Relaxed structures from a DFT study of interstitial H near the interface of amorphous Al2O3 on β-Ga2O3(-201)

They can include metastable forms and reference structures, such as a clean host or a free molecule. Learned potentials proposed many of the starting structures, and made any amorphous part.

A periodic cell (Al48Ga60HO162, charge +1), relaxed in r2SCAN:
271
Lattice="10.5862 0 0 0.3246 10.5813 0 0 0 25.3893" pbc="T T T"
Ga 5.963 8.77 0.108
Ga 3.667 6.728 0.197
Ga 9.88 2.308 0.319
Ga 7.812 0.226 0.389
Ga 1.68 4.284 0.455
O 5.441 7.012 0.729
O 3.363 4.927 0.804
O 7.621 9.14 0.993
O 9.595 0.528 1.137
O 0.968 2.721 1.073
O 0.405 5.579 1.061
O 8.403 6.192 1.126
O 4.775 10.008 1.105
O 6.178 4.12 1.23
O 6.669 1.506 1.283
O 3.877 1.977 1.25
O 8.695 3.438 1.277
O 2.603 7.759 1.263
O 10.49 8.55 1.277
O 1.85 10.49 1.294
Ga 6.407 5.95 2.006
Ga 4.325 3.825 2.087
Ga 3.219 9.328 2.15
Ga 2.072 1.647 2.228
Ga 1.034 7.238 2.227
Ga 8.687 8.075 2.154
Ga 5.068 0.829 2.418
Ga 9.346 5.003 2.442
Ga 7.244 2.941 2.531
Ga 10.839 10.153 2.603
O 2.739 3.267 3.141
O 4.913 5.37 3.132
O 7.105 7.403 3.111
O 9.881 6.755 3.242
O 3.312 0.421 3.293
O 5.489 2.551 3.354
O 7.684 4.658 3.371
O 2.051 6.076 3.418
O 4.277 8.226 3.412
O 1.48 8.87 3.39
O 9.256 9.487 3.425
O 0.624 1.113 3.471
O 10.493 3.955 3.509
O 6.455 10.284 3.506
O 8.335 1.796 3.585
Ga 3.758 6.541 3.963
Ga 5.98 8.563 4.007
Ga 7.796 0.13 4.148
Ga 10.013 2.296 4.15
Ga 1.625 4.402 4.05
Ga 9.756 6.876 5.119
Ga 3.196 0.508 5.154
Ga 5.378 2.633 5.213
Ga 7.574 4.755 5.222
Ga 1.378 8.95 5.233
O 4.895 0.941 5.726
O 9.279 5.199 5.727
O 0.85 7.274 5.734
O 3.065 9.419 5.748
O 7.08 3.066 5.754
O 4.219 3.825 5.944
O 1.483 4.476 5.921
O 6.407 5.943 5.942
O 3.658 6.599 5.869
O 8.604 8.041 5.938
O 5.862 8.696 5.895
O 7.689 0.247 5.993
O 2.061 1.697 5.963
O 9.876 2.382 5.996
O 10.79 10.154 5.977
Ga 4.85 5.362 6.936
Ga 7.051 7.468 6.949
Ga 4.092 8.333 6.942
Ga 0.506 1.114 6.981
Ga 8.107 2.003 7.016
Ga 2.675 3.232 6.965
Ga 10.291 4.124 6.992
Ga 1.893 6.219 6.953
Ga 9.233 9.567 6.977
Ga 6.254 10.457 6.976
O 9.319 0.748 8.005
O 6.55 1.414 8.011
O 0.919 2.872 7.996
O 8.732 3.545 8.011
O 3.098 4.991 7.977
O 0.351 5.639 8.004
O 5.273 7.092 7.97
O 2.526 7.755 7.962
O 7.459 9.197 7.99
O 4.715 9.862 7.984
O 1.537 0.04 8.223
O 3.716 2.162 8.211
O 5.884 4.29 8.212
O 8.075 6.394 8.212
O 10.263 8.499 8.223
Ga 3.237 0.475 8.763
Ga 5.4 2.612 8.784
Ga 7.572 4.728 8.797
Ga 9.77 6.819 8.782
Ga 1.377 8.934 8.769
Ga 2.979 5.075 9.842
Ga 5.168 7.179 9.833
Ga 9.206 0.836 9.86
Ga 0.791 2.97 9.858
Ga 7.349 9.287 9.854
O 0.31 1.287 10.43
O 2.492 3.396 10.414
O 4.667 5.514 10.437
O 6.853 7.611 10.434
O 9.038 9.738 10.429
O 3.125 0.568 10.634
O 10.2 4.162 10.612
O 4.009 8.364 10.62
O 1.26 9.03 10.639
O 6.187 10.491 10.617
O 8.051 2.023 10.658
O 5.299 2.69 10.657
O 7.466 4.807 10.669
O 1.824 6.254 10.654
O 9.649 6.916 10.655
Ga 1.359 0.2 11.647
Ga 6.485 1.437 11.642
Ga 2.45 7.795 11.635
Ga 4.646 9.9 11.623
Ga 3.527 2.321 11.663
Ga 8.674 3.576 11.658
Ga 5.701 4.429 11.686
Ga 0.247 5.676 11.657
Ga 7.887 6.545 11.705
Ga 10.071 8.657 11.668
O 4.733 1.074 12.732
O 1.994 1.718 12.665
O 6.925 3.191 12.748
O 4.134 3.863 12.667
O 6.331 5.948 12.706
O 0.669 7.427 12.736
O 8.511 8.085 12.681
O 2.901 9.526 12.692
O 10.711 10.201 12.654
O 1.262 4.569 12.834
O 9.095 5.313 12.777
O 7.504 0.357 12.86
O 9.717 2.517 12.868
O 3.451 6.765 12.924
O 5.677 8.835 12.861
Ga 9.205 0.831 13.321
Ga 0.836 2.895 13.446
Ga 2.936 5.066 13.372
Ga 5.164 7.165 13.403
Ga 7.363 9.263 13.458
Al 4.681 1.077 14.523
Al 6.883 3.23 14.535
Al 0.525 7.51 14.532
Al 2.85 9.568 14.468
Al 9.114 5.354 14.6
O 6.312 1.621 15.041
O 4.506 10.026 15.043
O 8.516 3.742 15.139
O 10.747 5.851 15.09
O 2.11 8.088 15.102
O 1.361 0.065 15.22
O 9.102 0.882 15.18
O 2.807 4.889 15.173
O 5.364 7.183 15.246
O 0.756 2.722 15.277
O 5.626 4.331 15.263
O 9.944 8.644 15.277
O 7.256 9.424 15.319
O 3.528 2.131 15.415
O 7.987 6.51 15.365
Al 6.398 5.879 15.88
Al 3.968 3.777 16.012
Al 10.596 10.198 16.032
Al 7.411 0.556 16.101
Al 1.814 1.507 16.176
Al 5.405 8.764 16.204
Al 9.708 2.583 16.279
Al 1.356 5.075 16.404
Al 8.453 8.241 16.394
Al 2.312 8.138 16.917
O 0.143 1.141 17.159
O 8.053 2.145 17.2
O 10.551 4.065 17.196
O 3.941 8.556 17.152
O 8.91 10.076 17.25
O 1.469 6.636 17.326
O 6.051 0.357 17.412
O 2.771 4.207 17.4
O 6.739 8.074 17.353
O 0.874 9.163 17.43
O 6.754 5.165 17.474
O 2.881 1.109 17.647
O 9.266 7.157 17.676
O 5.012 3.103 17.757
Al 4.665 1.255 18.054
Al 7.104 3.407 18.156
Al 8.075 6.015 18.343
H 2.36 0.802 18.434
Al 0.329 7.469 18.565
Al 10.739 10.434 18.584
Al 7.606 0.638 18.707
Al 3.869 4.206 18.734
Al 10.246 4.228 18.912
O 8.493 4.359 18.944
Al 6.598 8.399 19.099
O 6.691 2.102 19.362
O 9.191 0.772 19.625
O 4.287 5.694 19.579
O 10.694 5.869 19.555
O 2.066 7.941 19.597
O 7.433 6.905 19.718
O 4.915 8.568 19.674
O 10.296 8.855 19.716
O 7.551 9.737 19.707
O 1.117 0.236 19.758
O 4.498 0.787 19.787
O 0.469 3.028 19.899
Al 3.654 7.326 19.987
O 3.525 3.166 20.111
Al 5.31 2.316 20.512
Al 4.425 9.934 20.733
Al 10.588 1.407 20.839
Al 1.289 9.201 20.804
Al 1.94 3.228 20.852
Al 9.003 9.698 20.878
O 5.889 3.932 21.092
Al 0.332 5.953 21.294
Al 5.031 5.479 21.357
Al 7.979 6.593 21.384
O 1.662 4.803 21.706
O 4.1 7.038 21.701
O 2.917 9.606 21.706
O 9.244 5.354 21.824
O 10.577 10.371 21.803
O 1.589 1.905 21.913
O 0.866 7.506 21.944
O 8.682 8.134 21.877
O 6.409 6.409 22.094
O 5.521 9.523 22.065
O 5.467 1.708 22.154
O 9.49 2.314 22.167
O 7.821 0.1 22.252
Al 6.182 0.218 22.778
O 4.314 4.616 22.829
Al 5.476 7.825 22.782
Al 5.662 3.377 22.926
Al 8.933 3.846 22.89
Al 9.269 0.759 23.175
Al 2.651 4.877 23.203
Al 3.136 9.551 23.512
O 7.274 3.891 23.593
Al 1.758 1.815 23.651
Al 0.991 7.507 23.691
Al 8.644 8.374 23.653
O 6.923 8.134 23.941
O 3.103 0.667 24.077
O 2.083 3.493 24.14
O 4.281 8.294 24.142
O 2.199 6.277 24.186
O 9.884 7.125 24.201
O 1.551 9.084 24.208
O 0.252 1.118 24.308
O 9.444 9.812 24.331
O 9.844 4.231 24.376
O 5.909 0.058 24.525
O 5.34 2.618 24.529
O 8.275 1.731 24.626
Al 4.532 1.134 25.141
Al 6.941 3.026 25.249
Al 9.617 5.738 25.266
Al 0.471 10.024 25.384

A periodic cell (Al48Ga60HO162, net moment 1 μB), relaxed in r2SCAN:
271
Lattice="10.5862 0 0 0.3246 10.5813 0 0 0 25.3893" pbc="T T T"
Al 0.471 9.931 0.038
Ga 5.979 8.675 0.129
Ga 3.694 6.637 0.255
Ga 7.826 0.146 0.428
Ga 9.877 2.248 0.358
Ga 1.697 4.214 0.473
O 3.392 4.833 0.803
O 5.462 6.934 0.772
O 7.625 9.065 1.011
O 0.989 2.643 1.068
O 0.416 5.507 1.062
O 4.773 9.952 1.081
O 9.596 0.463 1.16
O 6.657 1.439 1.245
O 3.888 1.901 1.236
O 6.205 4.016 1.162
O 8.397 6.129 1.16
O 2.608 7.696 1.265
O 10.5 8.491 1.291
O 1.854 10.424 1.302
O 8.798 3.388 1.381
Ga 6.461 5.877 2.033
Ga 4.348 3.752 2.098
Ga 2.083 1.59 2.238
Ga 8.696 8.018 2.19
Ga 3.217 9.269 2.172
Ga 1.047 7.185 2.256
Ga 5.066 0.788 2.432
Ga 7.272 2.895 2.494
Ga 9.379 4.946 2.492
Ga 10.847 10.106 2.635
O 2.758 3.209 3.143
O 4.938 5.307 3.12
O 7.124 7.358 3.145
O 3.319 0.372 3.295
O 5.508 2.516 3.334
O 9.902 6.714 3.254
O 7.667 4.632 3.358
O 2.084 6.022 3.415
O 4.296 8.176 3.401
O 1.497 8.826 3.402
O 9.261 9.444 3.44
O 0.631 1.071 3.479
O 6.466 10.242 3.491
O 8.338 1.752 3.581
O 10.53 3.914 3.55
Ga 3.791 6.489 3.975
Ga 5.991 8.526 4.026
Ga 1.664 4.354 4.079
Ga 7.797 0.094 4.164
Ga 10.015 2.257 4.162
Ga 9.754 6.881 5.138
Ga 3.194 0.517 5.163
Ga 5.378 2.644 5.203
Ga 7.56 4.766 5.217
Ga 1.382 8.95 5.253
O 4.9 0.949 5.713
O 7.08 3.074 5.747
O 9.271 5.199 5.722
O 0.855 7.271 5.738
O 3.071 9.424 5.749
O 4.22 3.841 5.936
O 1.491 4.485 5.939
O 6.405 5.963 5.942
O 3.665 6.604 5.874
O 8.604 8.057 5.945
O 5.861 8.709 5.904
O 7.687 0.258 6
O 2.059 1.715 5.961
O 9.87 2.387 6.003
O 10.791 10.165 5.976
Ga 4.852 5.379 6.947
Ga 0.504 1.13 6.988
Ga 8.105 2.024 7.021
Ga 2.679 3.249 6.976
Ga 10.289 4.141 6.994
Ga 1.899 6.23 6.965
Ga 7.052 7.487 6.961
Ga 4.098 8.348 6.951
Ga 9.233 9.585 6.989
Ga 6.254 10.479 6.981
O 9.318 0.771 8.008
O 6.547 1.439 8.016
O 0.919 2.895 7.999
O 8.732 3.567 8.024
O 3.107 5.016 7.992
O 0.351 5.655 8.016
O 5.28 7.119 7.981
O 2.529 7.774 7.968
O 7.46 9.225 7.995
O 4.716 9.886 7.99
O 1.537 0.064 8.227
O 3.719 2.19 8.215
O 5.889 4.32 8.218
O 8.081 6.423 8.222
O 10.266 8.523 8.228
Ga 3.238 0.503 8.766
Ga 5.402 2.643 8.793
Ga 7.575 4.759 8.809
Ga 9.777 6.845 8.797
Ga 1.381 8.957 8.777
Ga 5.17 7.247 9.844
Ga 9.192 0.907 9.859
Ga 0.785 3.041 9.853
Ga 2.978 5.146 9.856
Ga 7.345 9.358 9.852
O 0.297 1.36 10.431
O 2.482 3.468 10.427
O 6.854 7.685 10.446
O 9.03 9.81 10.437
O 4.665 5.586 10.455
O 3.114 0.638 10.634
O 8.036 2.107 10.644
O 10.211 4.235 10.641
O 4.002 8.434 10.623
O 1.249 9.089 10.643
O 6.182 10.565 10.618
O 5.288 2.772 10.664
O 7.464 4.893 10.684
O 1.824 6.333 10.669
O 9.659 6.987 10.671
Ga 1.349 0.274 11.627
Ga 6.473 1.523 11.636
Ga 4.635 9.977 11.616
Ga 3.526 2.405 11.665
Ga 8.66 3.655 11.652
Ga 5.693 4.525 11.711
Ga 0.255 5.76 11.678
Ga 7.886 6.626 11.716
Ga 2.453 7.866 11.654
Ga 10.08 8.731 11.664
O 4.727 1.166 12.72
O 1.986 1.796 12.667
O 6.924 3.293 12.745
O 4.128 3.945 12.69
O 6.324 6.057 12.733
O 8.528 8.165 12.687
O 2.87 9.606 12.671
O 10.705 10.278 12.652
O 9.112 5.408 12.789
O 0.68 7.528 12.784
O 7.498 0.454 12.853
O 9.696 2.593 12.856
O 1.286 4.686 12.871
O 5.662 8.916 12.853
O 3.448 6.85 12.966
Ga 9.205 0.903 13.326
Ga 0.815 3.001 13.381
Ga 7.356 9.349 13.399
Ga 2.962 5.147 13.453
Ga 5.152 7.266 13.464
Al 2.783 9.729 14.429
Al 4.662 1.206 14.51
Al 6.872 3.375 14.528
Al 9.134 5.483 14.6
Al 0.555 7.63 14.58
O 6.283 1.76 15.023
O 4.434 10.156 14.965
O 8.524 3.867 15.112
O 10.768 5.971 15.134
O 1.284 0.231 15.17
O 9.066 0.987 15.177
O 0.731 2.915 15.223
O 5.657 4.519 15.226
O 2.151 8.233 15.157
O 2.875 5.044 15.272
O 8.012 6.665 15.336
O 5.327 7.368 15.324
O 7.253 9.489 15.253
O 3.523 2.301 15.367
O 9.984 8.742 15.39
Al 6.423 6.06 15.921
Al 1.86 1.72 15.987
Al 7.301 0.652 16.094
Al 4.06 3.893 16.095
Al 10.473 10.349 16.135
Al 9.632 2.729 16.206
Al 5.56 9.046 16.16
Al 1.359 5.152 16.439
Al 8.459 8.28 16.407
Al 2.334 8.305 16.944
O 5.639 0.111 17.085
O 0.074 1.375 17.112
O 7.977 2.209 17.123
O 10.481 4.172 17.195
O 8.737 10.184 17.211
O 6.764 8.078 17.335
O 3.932 9.038 17.27
O 2.647 4.165 17.438
O 6.907 5.242 17.411
O 1.517 6.78 17.363
O 1.016 9.436 17.48
O 2.576 1.029 17.558
O 5.091 3.48 17.679
O 9.315 7.19 17.711
Al 4.076 0.126 17.909
Al 6.963 3.395 18.103
Al 1.025 0.427 18.225
Al 8.195 5.947 18.358
Al 3.81 4.096 18.724
Al 0.329 7.425 18.675
Al 7.846 0.584 18.764
Al 10.214 4.126 18.922
O 8.461 4.261 18.993
Al 6.677 8.298 19.098
O 6.629 1.9 19.201
O 10.713 5.761 19.575
O 4.287 0.428 19.688
O 4.19 5.54 19.658
O 7.506 6.829 19.725
O 2.123 7.89 19.678
O 4.967 8.328 19.69
O 7.598 9.669 19.683
O 9.264 0.7 19.789
O 1.284 0.219 19.944
O 0.46 2.903 19.89
O 10.341 8.602 19.93
O 3.463 2.932 20.017
Al 3.649 7.16 20.088
H 2.138 0.534 20.279
Al 5.216 2.063 20.296
Al 4.482 9.656 20.808
Al 10.465 1.369 20.948
Al 1.933 3.139 20.853
Al 9.077 9.619 20.86
O 5.811 3.707 20.977
Al 1.222 8.937 20.978
Al 5.044 5.293 21.345
Al 0.32 5.838 21.325
Al 7.996 6.514 21.399
O 1.666 4.699 21.706
O 9.244 5.253 21.843
O 4.117 6.875 21.781
O 2.939 9.45 21.763
O 1.578 1.825 21.931
O 8.668 8.048 21.931
O 10.635 10.271 21.878
O 5.39 1.459 21.98
O 0.903 7.353 22.036
O 6.425 6.226 22.078
O 5.619 9.292 22.072
O 9.478 2.232 22.237
O 7.849 0.014 22.267
Al 6.195 0.071 22.746
Al 5.607 3.126 22.781
O 4.293 4.408 22.765
Al 5.51 7.63 22.843
Al 8.877 3.758 22.915
Al 9.261 0.65 23.242
Al 2.665 4.763 23.21
O 7.188 3.705 23.5
Al 3.128 9.416 23.577
Al 1.749 1.715 23.683
Al 8.644 8.261 23.7
Al 0.995 7.366 23.792
O 6.938 7.939 23.997
O 3.073 0.538 24.09
O 2.062 3.399 24.148
O 2.22 6.147 24.215
O 9.881 7.016 24.244
O 4.295 8.173 24.17
O 1.538 8.964 24.248
O 0.243 1.022 24.335
O 5.28 2.408 24.413
O 9.765 4.144 24.398
O 9.432 9.714 24.372
O 6.226 10.491 24.489
O 8.268 1.654 24.657
Al 4.51 0.957 25.161
Al 6.825 2.877 25.173
Al 9.592 5.635 25.315

A periodic cell (Al48Ga60HO162, charge -1), relaxed in r2SCAN:
271
Lattice="10.5862 0 0 0.3246 10.5813 0 0 0 25.3893" pbc="T T T"
Al 0.494 9.956 0.018
Ga 5.991 8.67 0.108
Ga 3.695 6.651 0.214
Ga 9.893 2.3 0.292
Ga 1.708 4.223 0.44
Ga 7.876 0.121 0.45
O 3.389 4.848 0.85
O 5.465 6.93 0.795
O 0.989 2.675 1.108
O 0.404 5.501 1.074
O 7.613 9.068 1.058
O 4.767 9.935 1.116
O 9.631 0.465 1.18
O 6.207 3.991 1.186
O 8.397 6.106 1.165
O 6.669 1.405 1.293
O 3.881 1.889 1.254
O 2.633 7.672 1.308
O 10.501 8.476 1.326
O 1.871 10.421 1.326
O 8.827 3.353 1.45
Ga 6.47 5.863 2.021
Ga 4.352 3.744 2.095
Ga 2.086 1.59 2.227
Ga 1.049 7.166 2.239
Ga 8.709 8.002 2.181
Ga 3.226 9.262 2.175
Ga 5.081 0.772 2.419
Ga 7.282 2.877 2.498
Ga 9.395 4.923 2.475
Ga 10.856 10.097 2.624
O 4.954 5.294 3.147
O 2.781 3.19 3.188
O 7.139 7.34 3.166
O 3.329 0.369 3.31
O 5.513 2.506 3.349
O 9.903 6.696 3.265
O 7.676 4.625 3.37
O 2.077 6.019 3.441
O 4.299 8.176 3.435
O 1.502 8.82 3.415
O 0.645 1.057 3.504
O 9.274 9.43 3.465
O 6.462 10.24 3.528
O 8.333 1.748 3.626
O 10.53 3.921 3.592
Ga 3.792 6.482 3.956
Ga 6.003 8.515 4.017
Ga 10.023 2.248 4.146
Ga 1.672 4.342 4.075
Ga 7.806 0.079 4.162
Ga 9.757 6.88 5.129
Ga 3.196 0.52 5.156
Ga 5.38 2.644 5.199
Ga 7.564 4.768 5.21
Ga 1.384 8.954 5.249
O 4.895 0.958 5.733
O 9.266 5.21 5.741
O 7.075 3.083 5.763
O 0.85 7.279 5.75
O 3.067 9.434 5.764
O 4.228 3.84 5.948
O 1.499 4.485 5.942
O 3.669 6.602 5.87
O 5.868 8.704 5.905
O 7.691 0.253 6.004
O 2.068 1.715 5.974
O 9.878 2.388 6
O 6.412 5.961 5.951
O 8.612 8.053 5.952
O 10.797 10.164 5.99
Ga 4.856 5.381 6.948
Ga 4.104 8.348 6.939
Ga 0.507 1.135 6.989
Ga 8.112 2.025 7.011
Ga 2.684 3.252 6.981
Ga 10.295 4.141 6.985
Ga 1.905 6.231 6.955
Ga 7.057 7.487 6.963
Ga 9.236 9.587 6.991
Ga 6.26 10.48 6.975
O 9.321 0.778 8.007
O 6.554 1.441 8.012
O 0.922 2.902 7.999
O 8.738 3.569 8.018
O 3.111 5.024 7.99
O 0.356 5.657 8.009
O 5.281 7.125 7.978
O 2.533 7.777 7.961
O 7.463 9.228 7.993
O 4.722 9.887 7.986
O 1.546 0.065 8.22
O 3.729 2.191 8.211
O 5.897 4.32 8.213
O 8.088 6.423 8.217
O 10.274 8.522 8.221
Ga 3.245 0.506 8.762
Ga 5.411 2.645 8.792
Ga 7.582 4.759 8.805
Ga 9.783 6.845 8.792
Ga 1.387 8.96 8.77
Ga 5.166 7.268 9.843
Ga 9.19 0.924 9.861
Ga 0.785 3.058 9.856
Ga 2.977 5.164 9.857
Ga 7.343 9.377 9.853
O 0.302 1.369 10.403
O 2.488 3.48 10.401
O 4.67 5.599 10.428
O 6.858 7.697 10.417
O 9.036 9.82 10.409
O 5.856 0.01 10.598
O 3.115 0.656 10.62
O 8.035 2.13 10.625
O 10.208 4.254 10.623
O 1.819 6.354 10.65
O 3.997 8.463 10.601
O 1.248 9.102 10.627
O 5.293 2.785 10.653
O 7.467 4.903 10.669
O 9.661 7 10.655
Ga 1.345 0.299 11.623
Ga 6.479 1.544 11.644
Ga 2.448 7.891 11.65
Ga 4.635 10.004 11.619
Ga 3.525 2.426 11.664
Ga 8.665 3.67 11.662
Ga 5.696 4.543 11.706
Ga 0.255 5.777 11.683
Ga 7.884 6.644 11.704
Ga 10.078 8.749 11.657
O 1.974 1.827 12.639
O 10.701 10.299 12.628
O 4.727 1.179 12.703
O 6.93 3.308 12.731
O 4.121 3.975 12.652
O 6.313 6.086 12.693
O 8.522 8.189 12.656
O 2.861 9.634 12.654
O 7.523 0.459 12.82
O 9.719 2.593 12.831
O 1.297 4.691 12.847
O 9.109 5.427 12.761
O 0.67 7.544 12.77
O 5.68 8.928 12.813
O 3.458 6.867 12.918
Ga 9.216 0.917 13.358
Ga 0.82 3.019 13.418
Ga 7.361 9.37 13.406
Ga 2.967 5.174 13.452
Ga 5.149 7.293 13.456
Al 2.76 9.782 14.422
Al 4.66 1.208 14.513
Al 6.886 3.384 14.536
Al 9.115 5.513 14.587
Al 0.53 7.655 14.583
O 4.43 10.147 14.915
O 6.29 1.76 14.971
O 8.542 3.893 15.065
O 10.752 5.986 15.104
O 2.133 8.268 15.112
O 1.288 0.298 15.167
O 9.076 1.002 15.186
O 5.662 4.532 15.183
O 7.251 9.505 15.243
O 3.521 2.308 15.322
O 0.733 2.978 15.251
O 2.901 5.11 15.251
O 7.975 6.702 15.268
O 5.309 7.388 15.3
O 9.969 8.782 15.387
Al 6.407 6.074 15.896
Al 7.28 0.708 16.129
Al 1.863 1.779 16.06
Al 4.063 3.891 16.099
Al 5.527 9.068 16.16
Al 10.481 10.388 16.176
Al 9.619 2.777 16.261
Al 1.341 5.111 16.43
Al 8.399 8.326 16.378
Al 2.317 8.316 16.896
O 5.596 0.151 17.017
O 7.929 2.294 17.035
O 0.087 1.384 17.145
O 10.444 4.206 17.233
O 8.701 10.234 17.233
O 2.622 4.022 17.282
O 1.474 6.802 17.323
O 6.715 8.123 17.324
O 3.909 9.048 17.252
O 6.906 5.274 17.366
O 1.022 9.439 17.47
O 2.583 1.029 17.57
O 9.229 7.221 17.636
O 5.038 3.54 17.674
Al 4.078 0.149 17.932
Al 6.909 3.417 18.09
Al 1.051 0.428 18.321
Al 8.182 5.93 18.362
Al 10.771 7.449 18.564
Al 7.812 0.544 18.847
Al 3.641 4.093 18.767
Al 10.177 4.147 19.001
O 8.411 4.244 18.96
Al 6.651 8.268 19.11
O 6.622 1.894 19.156
H 2.093 4.539 19.464
O 10.554 5.851 19.539
O 4.412 0.387 19.662
O 4.414 5.487 19.65
O 7.506 6.821 19.714
O 4.933 8.332 19.69
O 7.575 9.624 19.705
O 9.182 0.661 19.898
O 0.383 2.841 19.866
O 2.114 7.437 19.863
O 10.392 8.596 19.896
O 1.216 0.122 19.979
O 3.589 2.837 20.042
Al 3.794 7.053 20.117
Al 5.232 2.043 20.31
Al 1.953 3.252 20.68
Al 4.44 9.692 20.809
Al 10.554 1.335 20.927
Al 1.099 6.237 20.862
Al 9.081 9.588 20.869
Al 1.224 9.141 20.979
O 5.908 3.636 21.056
Al 5.148 5.222 21.368
Al 8.08 6.433 21.386
O 1.771 4.808 21.703
O 4.147 6.803 21.825
O 2.947 9.427 21.781
O 1.581 1.968 21.893
O 9.079 5.115 21.861
O 8.694 8.023 21.9
O 10.629 10.258 21.942
O 5.4 1.408 22.007
O 6.468 6.242 22.065
O 0.955 7.516 22.06
O 5.582 9.261 22.073
O 9.476 2.172 22.269
O 8.16 10.508 22.334
Al 6.175 0.015 22.761
Al 5.632 3.075 22.806
O 4.359 4.389 22.818
Al 5.537 7.597 22.824
Al 8.868 3.73 22.88
Al 9.263 0.633 23.227
Al 2.711 4.758 23.191
Al 1.75 1.743 23.605
O 7.19 3.643 23.576
Al 8.666 8.262 23.647
Al 3.122 9.385 23.573
Al 0.99 7.349 23.771
O 6.961 7.943 24.001
O 3.044 0.523 24.084
O 2.09 3.407 24.161
O 2.234 6.133 24.245
O 4.303 8.141 24.196
O 0.269 1.033 24.349
O 9.884 7.005 24.255
O 1.56 8.932 24.312
O 5.26 2.37 24.449
O 9.45 9.697 24.409
O 9.752 4.054 24.462
O 6.178 10.454 24.511
O 8.26 1.615 24.703
Al 4.467 0.933 25.148
Al 6.814 2.828 25.176
Al 9.583 5.61 25.284
